Relaxed structures from a DFT study of these cases:
- the reaction Hf* + 4 F* + 2 CH4(g) → Hf vacancy + HfF2(CH3)2(g) + 2 HF(g) at a top Hf atom (originally bonded to 5 F and 1 O) on amorphous HfO2 with 6.7 F per nm²
- the reaction Hf(CH3)* + F* + Al(CH3)3(g) → Hf(CH3)2* + AlF(CH3)2(g) at a top Hf atom (originally bonded to 5 F and 1 O) on amorphous HfO2 with 6.7 F per nm²
- the reaction Hf* + 4 F* + 2 Al(CH3)3(g) → Hf vacancy + HfF2(CH3)2(g) + 2 AlF(CH3)2(g) at a top Hf atom (originally bonded to 5 F and 1 O) on amorphous HfO2 with 6.7 F per nm²
- the reaction Hf(CH3)2* + 2 F* → Hf vacancy + HfF2(CH3)2(g) at a top Hf atom (originally bonded to 5 F and 1 O) on amorphous HfO2 with 6.7 F per nm²
- the reaction Hf* + 4 F* → Hf vacancy + HfF4(g) at a top Hf atom (originally bonded to 5 F and 1 O) on amorphous HfO2 with 6.7 F per nm²
- the reaction Hf(CH3)* + F* + CH4(g) → Hf(CH3)2* + HF(g) at a top Hf atom (originally bonded to 5 F and 1 O) on amorphous HfO2 with 6.7 F per nm²
- a top Hf atom (originally bonded to 5 F and 1 O) carrying 2 CH3 (the surface has 2 F fewer) on amorphous HfO2 with 6.7 F per nm²
- a top Hf atom (originally bonded to 5 F and 1 O) carrying 1 CH3 (the surface has 1 F fewer) on amorphous HfO2 with 6.7 F per nm²

They can include metastable forms and reference structures, such as a clean host or a free molecule. Learned potentials proposed many of the starting structures, and made any amorphous part.

A slab (C2F6H12Hf28O55), relaxed in r2SCAN+rVV10 with the first 49 atoms held:
103
Lattice="11.0452 0 0 -0.3012 10.8186 0 0 0 32.5" pbc="T T F"
H 3.936 6.808 6
O 4.147 7.473 6.655
H 0.503 1.544 7.021
H 2.618 3.776 7.005
O 1.034 0.885 7.479
O 1.971 3.436 7.627
H 6.892 8.544 7.691
O 1.544 9.102 7.869
O 9.528 8.735 8.066
Hf 3.057 7.979 8.209
H 4.377 10.627 8.22
O 2.018 6.307 8.3
O 4.565 9.685 8.312
O 6.901 8.257 8.61
Hf -0.088 9.996 8.559
O 10.165 4.413 8.75
Hf 2.333 1.742 8.914
O 4.261 1.958 8.916
Hf 1.026 4.792 8.981
H 6.879 6.044 8.958
O 9.872 0.572 9.287
O 6.962 5.309 9.578
O 7.571 2.533 9.751
Hf 8.725 8.243 9.782
O 1.72 0.124 9.932
Hf 5.617 9.168 10.042
O 1.548 3.061 10.13
Hf 8.717 4.309 10.109
O 3.958 7.954 10.117
Hf 5.618 2.347 10.356
O 9.403 6.454 10.389
O 10.53 9.066 10.431
O 5.564 0.263 10.567
Hf 8.797 1.012 10.78
O 7.66 9.826 10.836
O 0.983 5.385 10.872
O 5.046 4.194 10.951
O 6.887 7.56 10.973
O 9.74 2.813 11.216
Hf 6.206 5.764 11.69
O 1.466 8.172 11.661
Hf 0.733 10.249 11.7
Hf -0.152 6.857 11.828
Hf 0.517 3.438 11.92
O 7.726 4.499 11.956
O 4.279 2.079 12.061
O 6.846 1.814 12.203
Hf 3.387 7.977 12.179
O 5.192 9.052 12.168
O 9.944 0.187 12.271
O 0.974 1.497 12.356
O 4.177 6.142 12.357
Hf 5.163 0.323 12.649
O 10.297 5.04 12.612
O 2.767 10.197 12.584
Hf 4.038 3.964 12.815
O 9.401 8.113 12.822
Hf 7.383 8.694 12.752
O 2.049 4.087 13.186
O 6.828 6.839 13.402
O 6.705 10.456 13.514
Hf 7.393 3.177 13.606
O 5.779 4.39 13.66
O 0.411 9.895 13.732
O 0.408 6.851 13.929
Hf 10.736 1.062 14.001
O 2.981 8.092 14.227
O 8.8 1.775 14.344
O -0.042 3.143 14.26
O 3.8 2.723 14.537
O 4.45 0.108 14.553
Hf 10.307 5.132 14.596
O 8.318 4.732 14.757
Hf 10.125 8.612 14.77
Hf 2.225 10.104 14.756
O 7.867 8.67 14.927
O 1.538 1.177 15.033
O 6.409 1.903 14.979
Hf 1.922 3.301 15.126
Hf 7.792 0.22 15.185
O 3.325 5.17 15.337
Hf 7.49 6.59 15.265
Hf 1.924 6.85 15.395
O 9.519 10.515 15.364
O 9.494 6.82 15.619
O 0.859 5.023 15.848
Hf 4.635 1.601 15.905
F 5.539 7.182 15.85
O 0.962 8.609 15.859
F 3.36 0.02 16.646
F 6.455 0.172 16.739
Hf 4.675 5.485 16.725
F 5.248 3.511 16.787
F 2.885 2.642 16.867
F 3.218 7.091 16.994
H 7.544 4.55 17.377
C 7.07 5.531 17.36
H 7.86 6.259 17.628
H 6.443 5.576 18.269
H 2.894 4.918 18.735
C 3.95 5.209 18.789
H 4.477 4.421 19.334
H 3.992 6.133 19.374

A slab (C2F6H12Hf28O55), relaxed in r2SCAN+rVV10 with the first 49 atoms held:
103
Lattice="11.0452 0 0 -0.3012 10.8186 0 0 0 32.5" pbc="T T F"
H 3.936 6.808 6
O 4.147 7.473 6.655
H 0.503 1.544 7.021
H 2.618 3.776 7.005
O 1.034 0.885 7.479
O 1.971 3.436 7.627
H 6.892 8.544 7.691
O 1.544 9.102 7.869
O 9.528 8.735 8.066
Hf 3.057 7.979 8.209
H 4.377 10.627 8.22
O 2.018 6.307 8.3
O 4.565 9.685 8.312
O 6.901 8.257 8.61
Hf -0.088 9.996 8.559
O 10.165 4.413 8.75
Hf 2.333 1.742 8.914
O 4.261 1.958 8.916
Hf 1.026 4.792 8.981
H 6.879 6.044 8.958
O 9.872 0.572 9.287
O 6.962 5.309 9.578
O 7.571 2.533 9.751
Hf 8.725 8.243 9.782
O 1.72 0.124 9.932
Hf 5.617 9.168 10.042
O 1.548 3.061 10.13
Hf 8.717 4.309 10.109
O 3.958 7.954 10.117
Hf 5.618 2.347 10.356
O 9.403 6.454 10.389
O 10.53 9.066 10.431
O 5.564 0.263 10.567
Hf 8.797 1.012 10.78
O 7.66 9.826 10.836
O 0.983 5.385 10.872
O 5.046 4.194 10.951
O 6.887 7.56 10.973
O 9.74 2.813 11.216
Hf 6.206 5.764 11.69
O 1.466 8.172 11.661
Hf 0.733 10.249 11.7
Hf -0.152 6.857 11.828
Hf 0.517 3.438 11.92
O 7.726 4.499 11.956
O 4.279 2.079 12.061
O 6.846 1.814 12.203
Hf 3.387 7.977 12.179
O 5.192 9.052 12.168
O 9.954 0.174 12.265
O 4.171 6.128 12.335
O 0.983 1.489 12.352
Hf 5.174 0.314 12.627
O 10.287 5.041 12.596
O 2.766 10.191 12.572
Hf 7.382 8.697 12.748
Hf 4.056 3.983 12.83
O 9.406 8.098 12.789
O 2.069 3.991 13.174
O 6.74 6.886 13.47
O 6.706 10.466 13.49
Hf 7.438 3.173 13.599
O 5.808 4.325 13.587
O 0.428 9.908 13.729
O 0.391 6.872 13.919
Hf 10.755 1.061 13.992
O -0.079 3.143 14.211
O 3.009 8.117 14.249
O 8.825 1.722 14.302
O 4.468 0.043 14.532
Hf 10.249 5.138 14.575
Hf 10.131 8.603 14.747
Hf 2.223 10.074 14.749
O 8.3 4.684 14.838
O 7.929 8.747 14.834
O 3.864 2.796 14.885
O 6.486 1.878 14.998
O 1.551 1.224 15.075
Hf 1.866 3.305 15.105
O 3.301 5.296 15.096
Hf 7.877 0.141 15.157
Hf 7.449 6.61 15.338
Hf 1.905 6.817 15.375
O 9.593 10.518 15.389
O 9.459 6.825 15.586
O 0.8 5.029 15.771
O 0.996 8.637 15.842
Hf 4.831 1.414 15.927
F 5.973 5.24 16.091
F 3.368 0.048 16.673
F 6.484 0.061 16.687
Hf 4.145 4.766 16.857
F 6.803 7.474 16.929
F 2.752 6.453 17.22
F 5.061 2.938 17.374
C 2.347 3.299 17.489
H 1.25 3.378 17.513
H 2.591 2.262 17.74
H 2.604 3.871 18.402
H 5.076 6.704 18.63
C 4.776 5.662 18.776
H 5.643 5.123 19.177
H 3.994 5.662 19.542

A slab (C2F6H12Hf28O55), relaxed in r2SCAN+rVV10 with the first 49 atoms held:
103
Lattice="11.0452 0 0 -0.3012 10.8186 0 0 0 32.5" pbc="T T F"
H 3.936 6.808 6
O 4.147 7.473 6.655
H 0.503 1.544 7.021
H 2.618 3.776 7.005
O 1.034 0.885 7.479
O 1.971 3.436 7.627
H 6.892 8.544 7.691
O 1.544 9.102 7.869
O 9.528 8.735 8.066
Hf 3.057 7.979 8.209
H 4.377 10.627 8.22
O 2.018 6.307 8.3
O 4.565 9.685 8.312
O 6.901 8.257 8.61
Hf -0.088 9.996 8.559
O 10.165 4.413 8.75
Hf 2.333 1.742 8.914
O 4.261 1.958 8.916
Hf 1.026 4.792 8.981
H 6.879 6.044 8.958
O 9.872 0.572 9.287
O 6.962 5.309 9.578
O 7.571 2.533 9.751
Hf 8.725 8.243 9.782
O 1.72 0.124 9.932
Hf 5.617 9.168 10.042
O 1.548 3.061 10.13
Hf 8.717 4.309 10.109
O 3.958 7.954 10.117
Hf 5.618 2.347 10.356
O 9.403 6.454 10.389
O 10.53 9.066 10.431
O 5.564 0.263 10.567
Hf 8.797 1.012 10.78
O 7.66 9.826 10.836
O 0.983 5.385 10.872
O 5.046 4.194 10.951
O 6.887 7.56 10.973
O 9.74 2.813 11.216
Hf 6.206 5.764 11.69
O 1.466 8.172 11.661
Hf 0.733 10.249 11.7
Hf -0.152 6.857 11.828
Hf 0.517 3.438 11.92
O 7.726 4.499 11.956
O 4.279 2.079 12.061
O 6.846 1.814 12.203
Hf 3.387 7.977 12.179
O 5.192 9.052 12.168
O 9.954 0.174 12.265
O 4.17 6.128 12.335
O 0.983 1.489 12.352
Hf 5.173 0.314 12.627
O 10.288 5.041 12.596
O 2.767 10.191 12.571
Hf 7.382 8.697 12.748
Hf 4.056 3.983 12.83
O 9.406 8.098 12.789
O 2.069 3.992 13.174
O 6.74 6.886 13.47
O 6.705 10.467 13.49
Hf 7.438 3.172 13.599
O 5.808 4.325 13.587
O 0.428 9.908 13.729
O 0.391 6.872 13.919
Hf 10.755 1.061 13.992
O -0.078 3.143 14.211
O 3.009 8.117 14.249
O 8.825 1.722 14.301
O 4.468 0.043 14.532
Hf 10.249 5.138 14.575
Hf 10.13 8.603 14.746
O 8.3 4.684 14.838
O 7.929 8.747 14.834
Hf 2.223 10.074 14.75
O 3.864 2.796 14.885
O 6.486 1.878 14.998
O 1.551 1.224 15.075
Hf 1.867 3.305 15.105
O 3.302 5.296 15.096
Hf 7.877 0.141 15.157
Hf 7.448 6.609 15.338
Hf 1.905 6.817 15.375
O 9.592 10.518 15.389
O 9.459 6.824 15.586
O 0.8 5.03 15.771
O 0.997 8.637 15.842
Hf 4.83 1.414 15.927
F 5.973 5.239 16.092
F 3.368 0.048 16.673
F 6.484 0.061 16.687
Hf 4.145 4.766 16.858
F 6.802 7.475 16.928
F 2.752 6.454 17.22
F 5.061 2.938 17.374
C 2.346 3.299 17.489
H 1.25 3.381 17.513
H 2.59 2.262 17.74
H 2.606 3.871 18.401
H 5.078 6.703 18.629
C 4.776 5.662 18.777
H 5.641 5.121 19.179
H 3.993 5.666 19.542

A slab (C2F6H12Hf28O55), relaxed in r2SCAN+rVV10 with the first 49 atoms held:
103
Lattice="11.0452 0 0 -0.3012 10.8186 0 0 0 32.5" pbc="T T F"
H 3.936 6.808 6
O 4.147 7.473 6.655
H 0.503 1.544 7.021
H 2.618 3.776 7.005
O 1.034 0.885 7.479
O 1.971 3.436 7.627
H 6.892 8.544 7.691
O 1.544 9.102 7.869
O 9.528 8.735 8.066
Hf 3.057 7.979 8.209
H 4.377 10.627 8.22
O 2.018 6.307 8.3
O 4.565 9.685 8.312
O 6.901 8.257 8.61
Hf -0.088 9.996 8.559
O 10.165 4.413 8.75
Hf 2.333 1.742 8.914
O 4.261 1.958 8.916
Hf 1.026 4.792 8.981
H 6.879 6.044 8.958
O 9.872 0.572 9.287
O 6.962 5.309 9.578
O 7.571 2.533 9.751
Hf 8.725 8.243 9.782
O 1.72 0.124 9.932
Hf 5.617 9.168 10.042
O 1.548 3.061 10.13
Hf 8.717 4.309 10.109
O 3.958 7.954 10.117
Hf 5.618 2.347 10.356
O 9.403 6.454 10.389
O 10.53 9.066 10.431
O 5.564 0.263 10.567
Hf 8.797 1.012 10.78
O 7.66 9.826 10.836
O 0.983 5.385 10.872
O 5.046 4.194 10.951
O 6.887 7.56 10.973
O 9.74 2.813 11.216
Hf 6.206 5.764 11.69
O 1.466 8.172 11.661
Hf 0.733 10.249 11.7
Hf -0.152 6.857 11.828
Hf 0.517 3.438 11.92
O 7.726 4.499 11.956
O 4.279 2.079 12.061
O 6.846 1.814 12.203
Hf 3.387 7.977 12.179
O 5.192 9.052 12.168
O 9.954 0.174 12.266
O 4.17 6.128 12.335
O 0.983 1.489 12.353
Hf 5.173 0.313 12.627
O 10.287 5.041 12.595
O 2.768 10.192 12.571
Hf 7.382 8.697 12.748
Hf 4.056 3.983 12.83
O 9.406 8.099 12.79
O 2.068 3.992 13.175
O 6.74 6.886 13.47
O 6.705 10.466 13.491
Hf 7.438 3.172 13.598
O 5.808 4.325 13.587
O 0.429 9.909 13.729
O 0.392 6.872 13.919
Hf 10.755 1.061 13.992
O -0.079 3.143 14.211
O 3.009 8.118 14.249
O 8.825 1.722 14.301
O 4.467 0.045 14.532
Hf 10.25 5.138 14.574
Hf 10.13 8.604 14.746
O 8.301 4.684 14.837
O 7.929 8.746 14.835
Hf 2.223 10.075 14.751
O 3.863 2.797 14.883
O 6.487 1.879 14.999
O 1.551 1.225 15.076
Hf 1.866 3.304 15.106
O 3.304 5.3 15.097
Hf 7.876 0.141 15.158
Hf 7.45 6.609 15.338
Hf 1.904 6.818 15.374
O 9.592 10.518 15.389
O 9.461 6.825 15.586
O 0.801 5.029 15.769
O 0.998 8.638 15.843
Hf 4.83 1.417 15.927
F 5.974 5.24 16.09
F 3.368 0.05 16.674
F 6.484 0.062 16.687
Hf 4.146 4.77 16.857
F 6.813 7.472 16.933
F 2.744 6.448 17.223
F 5.061 2.942 17.374
C 2.351 3.302 17.49
H 1.259 3.418 17.528
H 2.565 2.251 17.71
H 2.645 3.835 18.415
H 5.059 6.721 18.626
C 4.782 5.673 18.771
H 5.664 5.149 19.159
H 4.008 5.655 19.546
